Relaxed point defects in AsS (C2/c)

Each is one defect in a periodic cell, named by the atoms that it adds and removes. Nearby atoms may have rearranged, and its site needn't be the most stable one. Unless it was free, the lattice is the bulk crystal's, which may come from another functional.

One As vacancy (As31S32, net moment 1 μB), relaxed in r2SCAN+rVV10:
63
Lattice="-8.0137 0 -8.6594 -6.0716 -9.287 -17.3377 6.0716 -9.287 17.3377" pbc="T T T"
As -11.952 -8.364 -20.539
S -10.6 -9.803 -19.46
As -9.176 -8.395 -18.428
As -10.839 -6.517 -17.802
S -9.345 -11.089 -15.891
S -6.524 -8.712 -15.119
S -8.637 -6.189 -14.386
As -6.887 -7.294 -13.449
As -7.128 -11.152 -12.528
As -8.9 -12.973 -11.934
As -8.903 -3.739 -11.795
S -5.323 -12.126 -11.629
S -7.565 -14.422 -10.857
S -7.458 -9.757 -10.805
S -7.569 -5.148 -10.672
S -4.711 -7.402 -10.024
As -6.16 -13.045 -9.775
As -6.157 -3.73 -9.65
As -7.873 -11.18 -9.132
As -7.834 -1.809 -9.108
As -3.177 -11.981 -8.14
As -4.872 -10.098 -7.526
S -6.29 -6.499 -7.233
S -6.457 -15.504 -7.094
S -3.471 -8.7 -6.461
S -3.561 -13.376 -6.43
S -3.526 -4.18 -6.41
S -5.709 -10.993 -5.66
S -5.65 -1.757 -5.711
As -2.133 -10.139 -5.379
As -3.86 -2.707 -4.751
As -3.905 -11.951 -4.739
As -4.132 -15.86 -3.887
As -4.16 -6.54 -3.796
As -5.928 -8.331 -3.094
S -2.302 -16.808 -2.984
S -2.332 -7.494 -2.909
S -4.42 -14.422 -2.193
S -4.449 -5.088 -2.113
S -4.565 -9.759 -2.027
S -1.696 -12.044 -1.416
S -1.677 -2.715 -1.316
As -3.133 -8.36 -1.011
As -4.803 -6.46 -0.379
As -0.126 -16.573 0.505
As -0.117 -7.401 0.519
As -1.903 -14.88 0.93
As -1.808 -5.505 1.103
S -3.2 -11.219 1.453
S -0.518 -8.775 2.239
S -0.414 -4.095 2.157
S -2.655 -6.374 2.975
As 0.918 -5.526 3.264
S 0.764 -14.949 3.392
As -0.854 -7.327 3.914
As -1.031 -11.271 4.835
S 0.763 -12.201 5.795
S -1.37 -9.774 6.466
S 1.336 -7.352 7.432
As 2.976 -12.119 9.196
As 1.283 -10.212 9.742
S 2.675 -8.793 10.781
As 3.995 -10.207 11.926
